Relaxed structures from a DFT study of bis(N,N'-diisopropylacetamidinato)manganese adsorbed on hydroxylated α-Al2O3(0001), with 15.3 bridging OH per nm²

They can include metastable forms and reference structures, such as a clean host or a free molecule. Learned potentials proposed many of the starting structures, and made any amorphous part.

The free adsorbate (C16H34MnN4, net moment 5 μB), relaxed in r2SCAN+rVV10:
55
C16H34MnN4
Mn 0.056 -0.045 0.029
C -2.713 0.003 -3.053
C -1.199 -0.21 -3.093
C -0.483 1.089 -3.441
N -0.698 -0.675 -1.818
C -0.81 -1.927 -1.38
C -1.348 -3.068 -2.199
N -0.403 -2.076 -0.121
C -0.311 -3.359 0.54
C 1.069 -3.984 0.329
C -0.59 -3.165 2.025
H -3.235 -0.925 -2.813
H -2.959 0.736 -2.28
H -3.088 0.371 -4.011
H -0.972 -0.938 -3.886
H 0.596 0.931 -3.49
H -0.68 1.838 -2.669
H -0.824 1.484 -4.399
H -2.296 -3.415 -1.78
H -0.66 -3.913 -2.181
H -1.519 -2.779 -3.233
H -1.068 -4.05 0.141
H 1.147 -4.955 0.825
H 1.836 -3.323 0.739
H 1.282 -4.122 -0.733
H -0.515 -4.109 2.568
H -1.586 -2.749 2.179
H 0.137 -2.466 2.448
C 3.639 0.859 -0.656
C 3.091 1.258 0.709
C 3.7 0.387 1.809
N 1.651 1.129 0.686
C 0.834 1.907 1.394
C 1.322 3.088 2.186
N -0.441 1.532 1.312
C -1.548 2.284 1.862
C -1.901 3.482 0.979
C -2.74 1.346 1.997
H 3.23 1.5 -1.438
H 4.728 0.925 -0.68
H 3.352 -0.172 -0.881
H 3.379 2.303 0.897
H 3.309 0.661 2.791
H 3.446 -0.661 1.629
H 4.789 0.478 1.833
H 1.706 3.858 1.514
H 0.53 3.526 2.789
H 2.142 2.798 2.844
H -1.301 2.655 2.868
H -2.748 4.039 1.386
H -1.055 4.165 0.885
H -2.164 3.134 -0.023
H -2.495 0.502 2.643
H -3.013 0.951 1.014
H -3.606 1.866 2.411

A slab (Al49C16H55MnN4O84, net moment 5 μB), relaxed in r2SCAN+rVV10 with the first 35 atoms held:
209
Lattice="12.5758 0 0 -6.2879 10.891 0 0 0 31" pbc="T T F"
Al 0.001 0 5
Al 8.085 1.556 5
Al 3.594 3.112 5
Al -0.897 4.668 5
Al 7.187 6.224 5
Al 2.696 7.78 5
Al -1.796 9.335 5
O 11.002 0.59 5.137
O 1.299 1.069 5.137
O 3.871 1.453 5.137
O 6.511 2.146 5.137
O 9.383 2.625 5.137
O -0.621 3.009 5.137
O 2.019 3.702 5.137
O 4.892 4.181 5.137
O 7.464 4.565 5.137
O -2.472 5.258 5.137
O 0.401 5.737 5.137
O 2.972 6.121 5.137
O 5.612 6.814 5.137
O -4.091 7.293 5.137
O -1.519 7.677 5.137
O 1.121 8.369 5.137
O 3.994 8.848 5.137
O 6.565 9.233 5.137
O -3.37 9.925 5.137
O -0.498 10.404 5.137
O 2.074 10.789 5.137
Al 5.391 1.038 6.002
Al 0.899 2.594 6.002
Al 8.984 4.149 6.002
Al 4.492 5.705 6.002
Al 0.001 7.261 6.002
Al -4.49 8.817 6.002
Al 3.594 10.373 6.002
Al 2.696 0.519 6.282
Al 10.78 2.074 6.28
Al 6.288 3.631 6.282
Al 1.798 5.186 6.28
Al -2.694 6.743 6.28
Al 5.391 8.299 6.281
Al 0.898 9.856 6.281
O 4.274 0.067 7.282
O 6.788 0.56 7.276
O 9.599 0.933 7.278
O -0.214 1.619 7.281
O 2.297 2.116 7.278
O 5.105 2.491 7.28
O 7.869 3.177 7.281
O 10.382 3.669 7.276
O 0.615 4.045 7.278
O 3.374 4.735 7.283
O 5.889 5.227 7.279
O 8.699 5.6 7.279
O -1.114 6.288 7.277
O 1.399 6.783 7.281
O 4.206 7.155 7.28
O 6.971 7.844 7.281
O -3.09 8.338 7.28
O -0.284 8.711 7.279
O 2.478 9.402 7.279
O 4.995 9.893 7.277
O -4.772 10.267 7.28
Al -0.898 4.665 8.142
Al 2.695 7.782 8.146
Al 8.084 1.553 8.154
Al 3.594 3.111 8.157
Al 7.187 6.222 8.151
Al -1.795 9.338 8.156
Al -6.282 10.887 8.152
Al 5.384 1.043 8.616
Al 0.899 2.587 8.612
Al 8.976 4.145 8.609
Al 4.486 5.708 8.613
Al 0 7.265 8.605
Al -4.486 8.817 8.614
Al 3.593 10.376 8.608
O 8.365 0.128 9.458
O 11.193 0.471 9.465
O 1.12 0.961 9.471
O 3.862 1.682 9.465
O 6.697 2.039 9.464
O 9.199 2.518 9.466
O -0.626 3.223 9.458
O 2.198 3.592 9.469
O 4.697 4.083 9.468
O 7.461 4.789 9.464
O -2.291 5.139 9.463
O 0.205 5.632 9.466
O 2.961 6.351 9.472
O 5.795 6.703 9.47
O 8.3 7.185 9.467
O -1.512 7.886 9.466
O 1.301 8.267 9.472
O 3.814 8.742 9.456
O 6.572 9.452 9.467
O -3.182 9.801 9.479
O -0.684 10.299 9.46
Al 2.707 0.512 10.409
Al 10.78 2.054 10.386
Al 6.284 3.632 10.388
Al 1.787 5.187 10.373
Al -2.692 6.733 10.376
Al 5.396 8.295 10.387
Al 0.902 9.887 10.392
Al -0.007 0.012 10.722
Al 8.069 1.589 10.732
Al 3.562 3.139 10.735
Al -0.938 4.644 10.706
Al 7.167 6.242 10.724
Al 2.687 7.821 10.706
Al -1.787 9.339 10.73
O 5.112 2.668 11.55
O 6.929 0.475 11.589
H 4.841 0.596 11.619
O 9.608 1.086 11.565
O -0.419 1.533 11.628
O 2.451 2.005 11.63
O 7.662 3.109 11.631
O 10.513 3.529 11.592
O 0.619 4.225 11.55
O 3.145 4.681 11.627
O 6.033 5.119 11.606
O 8.709 5.766 11.572
O -1.329 6.154 11.646
H -0.486 6.624 11.641
O 1.486 6.732 11.607
O 4.204 7.321 11.572
O 6.767 7.763 11.633
O -2.9 8.194 11.615
O -0.249 9.002 11.641
O 2.291 9.337 11.608
O 5.142 9.772 11.595
H 3.038 9.958 11.639
O -4.766 10.446 11.604
O -2.202 10.875 11.603
H 0.341 2.138 11.654
H 8.409 3.731 11.652
H 3.902 5.292 11.652
H 7.507 8.394 11.659
H 0.185 8.171 11.856
H 7.205 0.097 12.427
H -1.704 3.273 12.444
H 6.395 4.828 12.446
H -2.449 7.894 12.408
H 5.511 9.506 12.441
H 9.776 1.323 12.477
H 2.808 1.75 12.489
H 5.304 2.86 12.466
H 0.787 4.429 12.47
H 8.853 6.061 12.471
H 1.845 6.446 12.452
H 4.364 7.596 12.475
H -4.662 10.794 12.496
H 5.422 1.03 13.813
H -1.671 9.816 13.841
H 11.883 0.249 13.914
H -0.422 3.499 14.018
H -1.409 4.98 14.041
H -3.229 8.985 13.963
H 4.679 3.465 14.15
H -5.303 9.272 14.082
H 1.692 5.175 14.168
H 0.519 6.523 14.279
H 6.397 3.156 14.533
C -2.545 9.661 14.473
C -0.923 4.227 14.668
C 3.05 0.065 14.763
C 5.104 1.427 14.79
C 5.365 2.932 14.815
C 1.068 5.768 14.849
H 4.93 9.724 14.77
C 5.682 10.517 14.808
N 1.724 0.178 14.898
N 3.675 1.23 14.947
C -5.484 9.947 14.936
H -1.681 3.683 15.237
H -2.231 9.195 15.411
H 1.747 6.273 15.539
C 0.118 4.839 15.605
H 11.753 0.255 15.678
H 6.993 1 15.763
Mn 1.954 2.077 15.755
H 5.19 3.321 15.823
C 5.935 0.751 15.882
H -0.446 10.557 15.855
N 0.871 3.774 16.22
H 6.486 8.323 16.248
C 7.22 9.133 16.223
H -4.363 8.693 16.325
H -0.41 5.435 16.36
H 5.608 1.1 16.864
H -5.53 9.783 17.084
C 0.944 3.542 17.53
N 1.647 2.452 17.819
H 2.896 0.206 18.431
H 0.569 5.479 18.374
H -0.789 4.368 18.484
C 0.299 4.437 18.551
H 3.952 1.57 18.81
H 0.393 0.362 19
C 3.065 1.025 19.136
C 1.851 1.945 19.158
H 0.594 4.169 19.562
C 0.618 1.197 19.668
H -0.258 1.849 19.694
H 2.069 2.769 19.855
H 3.257 0.599 20.122
H 0.781 0.802 20.673

A slab (Al49C16H55MnN4O84, net moment 5 μB), relaxed in r2SCAN+rVV10 with the first 35 atoms held:
209
Lattice="12.5758 0 0 -6.2879 10.891 0 0 0 31" pbc="T T F"
Al 0.001 0 5
Al 8.085 1.556 5
Al 3.594 3.112 5
Al -0.897 4.668 5
Al 7.187 6.224 5
Al 2.696 7.78 5
Al -1.796 9.335 5
O 11.002 0.59 5.137
O 1.299 1.069 5.137
O 3.871 1.453 5.137
O 6.511 2.146 5.137
O 9.383 2.625 5.137
O -0.621 3.009 5.137
O 2.019 3.702 5.137
O 4.892 4.181 5.137
O 7.464 4.565 5.137
O -2.472 5.258 5.137
O 0.401 5.737 5.137
O 2.972 6.121 5.137
O 5.612 6.814 5.137
O -4.091 7.293 5.137
O -1.519 7.677 5.137
O 1.121 8.369 5.137
O 3.994 8.848 5.137
O 6.565 9.233 5.137
O -3.37 9.925 5.137
O -0.498 10.404 5.137
O 2.074 10.789 5.137
Al 5.391 1.038 6.002
Al 0.899 2.594 6.002
Al 8.984 4.149 6.002
Al 4.492 5.705 6.002
Al 0.001 7.261 6.002
Al -4.49 8.817 6.002
Al 3.594 10.373 6.002
Al 2.696 0.519 6.28
Al 10.78 2.075 6.281
Al 6.289 3.631 6.281
Al 1.797 5.187 6.281
Al -2.694 6.742 6.28
Al 5.39 8.298 6.28
Al 0.899 9.854 6.281
O 4.276 0.065 7.28
O 6.79 0.559 7.279
O 9.598 0.933 7.281
O -0.217 1.621 7.282
O 2.297 2.115 7.278
O 5.107 2.488 7.279
O 7.869 3.177 7.281
O 10.381 3.671 7.278
O 0.614 4.044 7.28
O 3.376 4.733 7.281
O 5.89 5.227 7.277
O 8.7 5.601 7.278
O -1.115 6.288 7.28
O 1.399 6.782 7.279
O 4.207 7.157 7.279
O 6.97 7.845 7.279
O -3.092 8.338 7.277
O -0.283 8.712 7.279
O 2.479 9.401 7.281
O 4.992 9.894 7.279
O -4.775 10.268 7.278
Al 7.188 6.222 8.147
Al -1.794 9.333 8.149
Al -6.287 10.889 8.15
Al 8.087 1.556 8.154
Al 3.594 3.109 8.151
Al -0.898 4.666 8.153
Al 2.695 7.778 8.151
Al 5.39 1.038 8.611
Al 0.893 2.595 8.612
Al 8.981 4.149 8.612
Al 4.487 5.704 8.611
Al -0.002 7.26 8.612
Al -4.492 8.817 8.608
Al 3.591 10.375 8.613
O 8.363 0.121 9.468
O 11.184 0.474 9.475
O 1.115 0.964 9.464
O 3.871 1.675 9.464
O 6.696 2.034 9.468
O 9.197 2.522 9.47
O -0.629 3.232 9.463
O 2.203 3.586 9.47
O 4.703 4.073 9.463
O 7.46 4.788 9.459
O -2.29 5.145 9.469
O 0.212 5.631 9.465
O 2.971 6.344 9.466
O 5.794 6.704 9.463
O 8.296 7.189 9.463
O -1.521 7.898 9.463
O 1.305 8.258 9.469
O 3.806 8.745 9.467
O 6.564 9.455 9.461
O -3.184 9.812 9.464
O -0.684 10.297 9.465
Al 2.7 0.516 10.377
Al 10.778 2.075 10.401
Al 6.288 3.627 10.385
Al 1.796 5.185 10.387
Al -2.696 6.738 10.386
Al 5.389 8.296 10.376
Al 0.899 9.853 10.387
Al 12.558 0.021 10.719
Al 8.066 1.577 10.728
Al 3.571 3.133 10.725
Al -0.923 4.684 10.726
Al 7.161 6.239 10.714
Al 2.671 7.799 10.724
Al -1.818 9.351 10.72
O 6.931 0.442 11.601
H 4.835 0.589 11.643
O 9.604 1.112 11.59
O -0.417 1.545 11.613
O 2.463 1.991 11.63
H 0.321 2.177 11.633
O 5.113 2.655 11.569
O 7.658 3.099 11.633
O -2.041 3.559 11.623
O 0.626 4.202 11.551
O 3.168 4.654 11.632
O 6.022 5.113 11.585
O 8.7 5.769 11.563
O -1.32 6.209 11.631
O 1.542 6.667 11.605
H -0.568 6.826 11.645
O 4.214 7.33 11.574
O 6.768 7.764 11.63
O -2.946 8.222 11.606
H 7.532 8.368 11.631
O -0.278 8.876 11.569
O 2.271 9.32 11.634
O 5.162 9.772 11.628
O -4.759 10.428 11.555
O -2.215 10.874 11.628
H 8.411 3.713 11.658
H 3.923 5.267 11.653
H 3.014 9.946 11.662
H 7.311 0.161 12.437
H 2.928 1.671 12.408
H 6.379 4.853 12.436
H 1.909 6.379 12.444
H -2.561 7.935 12.437
H 5.623 9.417 12.394
H 9.765 1.433 12.482
H 5.292 2.911 12.473
H -1.678 3.31 12.48
H 0.789 4.434 12.464
H 8.843 6.053 12.466
H 4.355 7.624 12.473
H -0.114 9.137 12.475
H -4.57 10.67 12.461
H 12.419 0.021 13.9
H 1.073 1.295 13.89
H 3.966 10.655 13.87
H 8.11 1.121 14.002
H 7.604 4.878 13.981
H 0.064 5.53 13.951
H 1.378 3.353 14.072
H 6.644 6.377 14.069
H -2.801 6.456 14.191
H -3.945 7.825 14.293
C 0.264 0.848 14.467
H 1.648 10.322 14.551
C 7.117 5.589 14.66
H 1.656 5.72 14.733
C 9.928 0.252 14.802
C 8.41 0.393 14.759
C -0.789 1.873 14.754
C 0.675 5.245 14.813
N 10.486 1.593 14.879
C 0.811 3.73 14.939
C -3.42 7.057 14.869
N -0.524 3.164 14.95
H 6.351 5.04 15.213
H 0.676 0.461 15.403
C 8.175 6.147 15.61
H -2.738 7.544 15.569
H 8.043 0.76 15.723
Mn 10.134 3.466 15.733
H 0.176 5.642 15.702
H 3.55 9.281 15.912
H 5.115 10.093 16.032
C 4.038 10.257 15.985
C 1.599 3.387 16.205
H 2.587 3.853 16.185
N 8.898 5.05 16.209
H 1.734 2.311 16.317
H 7.667 6.747 16.377
H 3.724 10.728 16.92
H 1.06 3.755 17.081
C 8.937 4.775 17.511
N 9.717 3.735 17.792
H 7.106 5.55 18.313
H 11.192 1.625 18.368
C 8.176 5.573 18.533
H 8.487 6.619 18.509
H 8.639 1.409 18.633
H -0.573 3.064 18.995
C 9.842 3.136 19.102
C 11.166 2.383 19.156
C 8.672 2.195 19.392
H 7.721 2.73 19.36
H 8.328 5.192 19.538
H 9.868 3.91 19.883
H 11.299 1.885 20.118
H 8.772 1.725 20.373

A slab (Al49C16H55MnN4O84, net moment 5 μB), relaxed in r2SCAN+rVV10 with the first 35 atoms held:
209
Lattice="12.5758 0 0 -6.2879 10.891 0 0 0 31" pbc="T T F"
Al 0.001 0 5
Al 8.085 1.556 5
Al 3.594 3.112 5
Al -0.897 4.668 5
Al 7.187 6.224 5
Al 2.696 7.78 5
Al -1.796 9.335 5
O 11.002 0.59 5.137
O 1.299 1.069 5.137
O 3.871 1.453 5.137
O 6.511 2.146 5.137
O 9.383 2.625 5.137
O -0.621 3.009 5.137
O 2.019 3.702 5.137
O 4.892 4.181 5.137
O 7.464 4.565 5.137
O -2.472 5.258 5.137
O 0.401 5.737 5.137
O 2.972 6.121 5.137
O 5.612 6.814 5.137
O -4.091 7.293 5.137
O -1.519 7.677 5.137
O 1.121 8.369 5.137
O 3.994 8.848 5.137
O 6.565 9.233 5.137
O -3.37 9.925 5.137
O -0.498 10.404 5.137
O 2.074 10.789 5.137
Al 5.391 1.038 6.002
Al 0.899 2.594 6.002
Al 8.984 4.149 6.002
Al 4.492 5.705 6.002
Al 0.001 7.261 6.002
Al -4.49 8.817 6.002
Al 3.594 10.373 6.002
Al 2.696 0.519 6.282
Al 10.78 2.075 6.28
Al 6.288 3.631 6.281
Al 1.798 5.187 6.281
Al -2.695 6.743 6.28
Al 5.39 8.298 6.281
Al 0.899 9.854 6.28
O 4.275 0.066 7.281
O 6.789 0.559 7.277
O 9.598 0.934 7.279
O -0.215 1.621 7.282
O 2.297 2.116 7.281
O 5.106 2.489 7.28
O 7.868 3.178 7.28
O 10.382 3.671 7.277
O 0.616 4.045 7.279
O 3.376 4.732 7.283
O 5.89 5.227 7.279
O 8.699 5.601 7.278
O -1.114 6.289 7.278
O 1.4 6.783 7.277
O 4.208 7.156 7.279
O 6.969 7.845 7.28
O -3.093 8.339 7.278
O -0.283 8.712 7.278
O 2.479 9.401 7.28
O 4.992 9.895 7.278
O -4.775 10.269 7.28
Al -0.896 4.667 8.145
Al 8.085 1.554 8.15
Al 3.595 3.109 8.156
Al 7.187 6.224 8.151
Al 2.697 7.778 8.151
Al -1.796 9.335 8.151
Al -6.286 10.89 8.152
Al 5.385 1.039 8.613
Al 0.898 2.592 8.612
Al 8.978 4.151 8.61
Al 4.489 5.705 8.613
Al -0.002 7.264 8.609
Al -4.493 8.819 8.612
Al 3.592 10.373 8.611
O 8.363 0.122 9.465
O 11.186 0.481 9.466
O 1.114 0.963 9.472
O 3.866 1.675 9.467
O 6.696 2.034 9.466
O 9.196 2.522 9.466
O -0.623 3.234 9.462
O 2.2 3.587 9.478
O 4.702 4.076 9.468
O 7.46 4.789 9.463
O -2.29 5.147 9.463
O 0.215 5.635 9.461
O 2.971 6.342 9.468
O 5.795 6.702 9.469
O 8.296 7.188 9.464
O -1.523 7.899 9.458
O 1.309 8.256 9.465
O 3.807 8.742 9.464
O 6.564 9.457 9.464
O -3.188 9.812 9.473
O -0.683 10.299 9.463
Al 2.696 0.512 10.404
Al 10.778 2.074 10.382
Al 6.288 3.631 10.386
Al 1.798 5.186 10.385
Al -2.698 6.742 10.383
Al 5.39 8.299 10.387
Al 0.902 9.854 10.381
Al 12.558 0.018 10.723
Al 8.061 1.578 10.723
Al 3.572 3.124 10.731
Al -0.924 4.69 10.708
Al 7.163 6.246 10.724
Al 2.675 7.801 10.723
Al -1.814 9.352 10.722
O -0.263 8.871 11.543
O 6.939 0.443 11.611
H 4.83 0.591 11.649
O 9.603 1.108 11.575
O -0.419 1.552 11.619
O 2.461 1.99 11.629
H 0.342 2.158 11.624
O 5.122 2.655 11.556
O 7.662 3.1 11.63
O -2.047 3.561 11.607
H 8.413 3.718 11.65
O 0.612 4.225 11.57
O 3.17 4.648 11.64
O 6.037 5.114 11.611
O 8.704 5.769 11.566
O -1.319 6.209 11.62
O 1.556 6.666 11.622
H -0.573 6.833 11.626
O 4.215 7.326 11.572
O 6.763 7.77 11.628
O -2.94 8.22 11.606
O 2.275 9.323 11.629
O 5.128 9.786 11.593
H 3.031 9.934 11.649
O -4.775 10.441 11.59
O -2.211 10.868 11.632
H 3.929 5.257 11.657
H 7.511 8.392 11.651
H 7.335 0.146 12.434
H 2.858 1.67 12.446
H -1.646 3.278 12.432
H 6.429 4.824 12.439
H 1.988 6.374 12.43
H -2.55 7.927 12.433
H 5.482 9.516 12.442
H 9.745 1.398 12.476
H 5.309 2.872 12.469
H 0.724 4.575 12.454
H 8.865 6.036 12.472
H 4.394 7.584 12.476
H -0.07 9.073 12.457
H -4.636 10.681 12.511
H 0.223 2.594 13.826
H 1.776 3.448 13.846
H 11.993 0.567 13.852
H 5.499 1.372 13.956
H -0.52 7.089 14.017
H -1.339 8.665 13.994
H 3.789 3.214 14.093
H 6.42 9.036 14.061
H -3.602 7.293 14.247
C 1.108 2.809 14.424
H -2.62 5.804 14.352
C -0.891 7.904 14.643
H 4.752 9.313 14.635
H 6.171 2.844 14.692
C 12.337 0.157 14.813
C 1.806 1.537 14.801
C 5.437 2.043 14.816
C 5.806 9.541 14.815
N 1.194 0.36 14.947
C -3.047 6.633 14.925
N 3.116 1.465 15.043
C 4.023 2.594 14.973
H -0.054 8.373 15.165
H 0.804 3.347 15.326
H 8.81 6.235 15.644
C -1.954 7.437 15.632
H 5.71 1.47 15.708
H 10.47 0.586 15.833
H 6.086 9.121 15.786
Mn -3.38 10.435 15.829
C 11.535 0.806 15.942
H -0.921 1.89 15.956
C 3.93 3.482 16.214
H 4.644 4.308 16.159
H 2.931 3.904 16.329
N -2.523 8.604 16.262
H -1.474 6.786 16.374
H 11.869 0.416 16.907
H 4.154 2.891 17.107
C -2.696 8.759 17.574
N -3.28 9.913 17.882
H -2.698 6.75 18.326
H 1.987 1.366 18.535
H -1.182 7.609 18.564
C -2.268 7.722 18.575
H 0.779 0.117 18.855
C 1.713 0.552 19.213
H 4.446 0.919 19.157
C -3.469 10.395 19.232
H -2.573 7.987 19.584
C 4.113 0.095 19.794
H -1.38 10.239 19.818
H -3.794 9.58 19.895
H 1.547 0.97 20.207
H 3.968 0.478 20.807

A slab (Al49C16H55MnN4O84, net moment 5 μB), relaxed in r2SCAN+rVV10 with the first 35 atoms held:
209
Lattice="12.5758 0 0 -6.2879 10.891 0 0 0 31" pbc="T T F"
Al 0.001 0 5
Al 8.085 1.556 5
Al 3.594 3.112 5
Al -0.897 4.668 5
Al 7.187 6.224 5
Al 2.696 7.78 5
Al -1.796 9.335 5
O 11.002 0.59 5.137
O 1.299 1.069 5.137
O 3.871 1.453 5.137
O 6.511 2.146 5.137
O 9.383 2.625 5.137
O -0.621 3.009 5.137
O 2.019 3.702 5.137
O 4.892 4.181 5.137
O 7.464 4.565 5.137
O -2.472 5.258 5.137
O 0.401 5.737 5.137
O 2.972 6.121 5.137
O 5.612 6.814 5.137
O -4.091 7.293 5.137
O -1.519 7.677 5.137
O 1.121 8.369 5.137
O 3.994 8.848 5.137
O 6.565 9.233 5.137
O -3.37 9.925 5.137
O -0.498 10.404 5.137
O 2.074 10.789 5.137
Al 5.391 1.038 6.002
Al 0.899 2.594 6.002
Al 8.984 4.149 6.002
Al 4.492 5.705 6.002
Al 0.001 7.261 6.002
Al -4.49 8.817 6.002
Al 3.594 10.373 6.002
Al 2.696 0.519 6.28
Al 10.78 2.075 6.281
Al 6.289 3.631 6.28
Al 1.797 5.187 6.282
Al -2.694 6.742 6.281
Al 5.39 8.298 6.281
Al 0.899 9.854 6.28
O 4.275 0.066 7.279
O 6.789 0.559 7.277
O 9.598 0.933 7.278
O -0.216 1.622 7.281
O 2.297 2.116 7.278
O 5.106 2.489 7.278
O 7.869 3.177 7.28
O 10.383 3.671 7.279
O 0.615 4.045 7.281
O 3.376 4.733 7.282
O 5.89 5.227 7.278
O 8.7 5.6 7.279
O -1.114 6.288 7.282
O 1.398 6.782 7.278
O 4.207 7.156 7.281
O 6.969 7.845 7.281
O -3.092 8.338 7.278
O -0.283 8.712 7.278
O 2.479 9.4 7.28
O 4.993 9.894 7.278
O -4.775 10.268 7.279
Al 0.001 -0.001 8.15
Al 8.087 1.555 8.149
Al -1.794 9.333 8.148
Al 3.594 3.111 8.15
Al -0.896 4.666 8.155
Al 7.187 6.221 8.151
Al 2.695 7.778 8.153
Al 5.388 1.039 8.608
Al 0.897 2.597 8.612
Al 8.982 4.151 8.611
Al 4.485 5.707 8.613
Al -0.002 7.259 8.613
Al -4.494 8.816 8.611
Al 3.591 10.372 8.61
O 8.36 0.121 9.461
O 11.186 0.477 9.467
O 1.113 0.966 9.466
O 3.87 1.677 9.46
O 6.696 2.033 9.465
O 9.195 2.519 9.463
O -0.621 3.232 9.466
O 2.2 3.586 9.477
O 4.707 4.077 9.464
O 7.462 4.788 9.462
O -2.287 5.145 9.469
O 0.214 5.631 9.473
O 2.965 6.344 9.467
O 5.795 6.699 9.471
O 8.296 7.187 9.464
O -1.521 7.9 9.462
O 1.305 8.257 9.465
O 3.806 8.744 9.465
O 6.565 9.457 9.466
O -3.188 9.814 9.466
O -0.685 10.301 9.462
Al 2.696 0.517 10.375
Al 10.778 2.073 10.383
Al 6.292 3.63 10.38
Al 1.793 5.186 10.41
Al -2.695 6.739 10.387
Al 5.389 8.298 10.386
Al 0.9 9.852 10.378
Al 12.554 0.021 10.721
Al 8.062 1.574 10.72
Al 3.576 3.134 10.719
Al -0.918 4.686 10.73
Al 7.163 6.245 10.724
Al 2.67 7.794 10.725
Al -1.818 9.352 10.718
O 6.938 0.443 11.61
H 4.837 0.59 11.637
O 9.602 1.097 11.568
O -0.424 1.543 11.626
O 2.471 1.99 11.627
H 0.316 2.173 11.648
O 5.121 2.652 11.559
O 7.665 3.097 11.627
O 10.522 3.551 11.598
H 8.424 3.705 11.646
O 0.617 4.218 11.593
O 3.175 4.657 11.614
O 6.051 5.106 11.626
H 3.912 5.289 11.636
O 8.704 5.768 11.566
O -1.323 6.209 11.633
O 1.548 6.673 11.622
O 4.219 7.322 11.56
O 6.764 7.767 11.633
O -2.95 8.224 11.596
O -0.272 8.883 11.559
O 2.274 9.325 11.622
O 5.14 9.78 11.61
H 3.028 9.939 11.639
O -4.768 10.443 11.575
O -2.213 10.876 11.626
H -0.565 6.819 11.657
H 7.519 8.38 11.651
H 7.343 0.153 12.431
H 2.938 1.633 12.387
H -1.672 3.258 12.43
H 6.502 4.795 12.416
H -2.581 7.949 12.438
H 5.527 9.488 12.438
H 9.767 1.365 12.472
H 5.308 2.9 12.463
H 0.767 4.499 12.502
H 8.864 6.031 12.473
H 1.88 6.438 12.496
H 4.375 7.584 12.466
H -0.104 9.174 12.454
H -4.626 10.749 12.47
H 1.213 2.61 13.739
H 3.446 3.114 13.896
H 4.504 4.53 13.932
H 3.06 8.563 13.852
H -1.149 8.519 13.99
H -1.04 3.74 14.127
H -2.443 6.306 14.059
H 4.548 6.547 14.184
H -2.672 9.392 14.218
H -3.964 7.202 14.357
H -1.01 1.994 14.495
C 3.739 3.983 14.481
C 0.902 3.002 14.719
C 2.546 4.853 14.737
C -1.839 8.917 14.74
C -0.622 2.973 14.783
N 1.298 4.397 14.838
C -3.091 6.74 14.831
C 3.597 8.377 14.786
H 4.524 8.957 14.784
N 2.624 6.174 14.932
C 3.883 6.893 14.992
H -1.305 9.676 15.316
H 4.162 3.642 15.429
H 9.142 5.926 15.472
C -2.285 7.766 15.633
H 2.973 8.745 15.606
H 1.041 1.097 15.74
Mn 0.67 6.204 15.697
H 2.556 2.001 15.754
C 1.473 2.099 15.815
H -0.959 3.207 15.798
N -1.112 7.137 16.199
C 4.611 6.676 16.319
H 5.553 7.23 16.34
H -2.929 8.171 16.423
H 4.832 5.622 16.49
H 1.221 2.505 16.798
H 3.984 7.027 17.142
C -1.008 6.774 17.478
N 0.132 6.148 17.749
H -3.007 6.559 18.228
H 2.268 4.691 18.29
H -0.03 3.546 18.479
C -2.079 7.069 18.492
H -2.294 8.139 18.517
C 0.45 5.573 19.039
H 2.488 6.297 18.992
C 1.955 5.352 19.104
H -1.378 4.403 19.228
C -0.297 4.257 19.265
H -1.787 6.754 19.49
H 0.181 6.268 19.849
H 2.247 4.896 20.052
H -0.042 3.817 20.232

The free adsorbate (C16H34MnN4, net moment 5 μB), relaxed in r2SCAN+rVV10:
55
C16H34MnN4
Mn -0.012 0.128 -0.177
C -0.658 4.074 -0.976
C -1.705 2.999 -0.682
C -2.32 2.48 -1.976
N -1.115 1.886 0.029
C -1.043 1.82 1.357
C -1.694 2.832 2.258
N -0.35 0.768 1.788
C -0.246 0.372 3.175
C -1.521 -0.322 3.655
C 0.955 -0.555 3.315
H -0.211 4.451 -0.054
H 0.143 3.648 -1.585
H -1.094 4.917 -1.517
H -2.508 3.452 -0.083
H -3.086 1.732 -1.767
H -1.546 2.009 -2.589
H -2.769 3.291 -2.553
H -1.421 2.682 3.299
H -2.781 2.763 2.177
H -1.414 3.845 1.966
H -0.066 1.25 3.815
H -1.433 -0.638 4.698
H -1.71 -1.206 3.04
H -2.386 0.338 3.568
H 1.08 -0.887 4.347
H 1.869 -0.052 2.996
H 0.816 -1.437 2.684
C -2.54 -2.43 -1.299
C -1.095 -2.9 -1.188
C -0.92 -3.817 0.025
N -0.237 -1.741 -1.082
C 1.008 -1.7 -1.552
C 1.609 -2.824 -2.35
N 1.636 -0.563 -1.26
C 3.004 -0.268 -1.63
C 3.169 1.245 -1.686
C 3.989 -0.882 -0.635
H -2.674 -1.8 -2.18
H -3.228 -3.275 -1.363
H -2.803 -1.838 -0.418
H -0.853 -3.476 -2.093
H 0.113 -4.155 0.12
H -1.176 -3.268 0.936
H -1.567 -4.695 -0.042
H 1.044 -2.974 -3.272
H 2.647 -2.631 -2.609
H 1.561 -3.759 -1.789
H 3.226 -0.663 -2.631
H 2.941 1.68 -0.709
H 4.191 1.521 -1.954
H 2.486 1.68 -2.417
H 3.881 -1.968 -0.594
H 3.791 -0.489 0.366
H 5.022 -0.648 -0.902
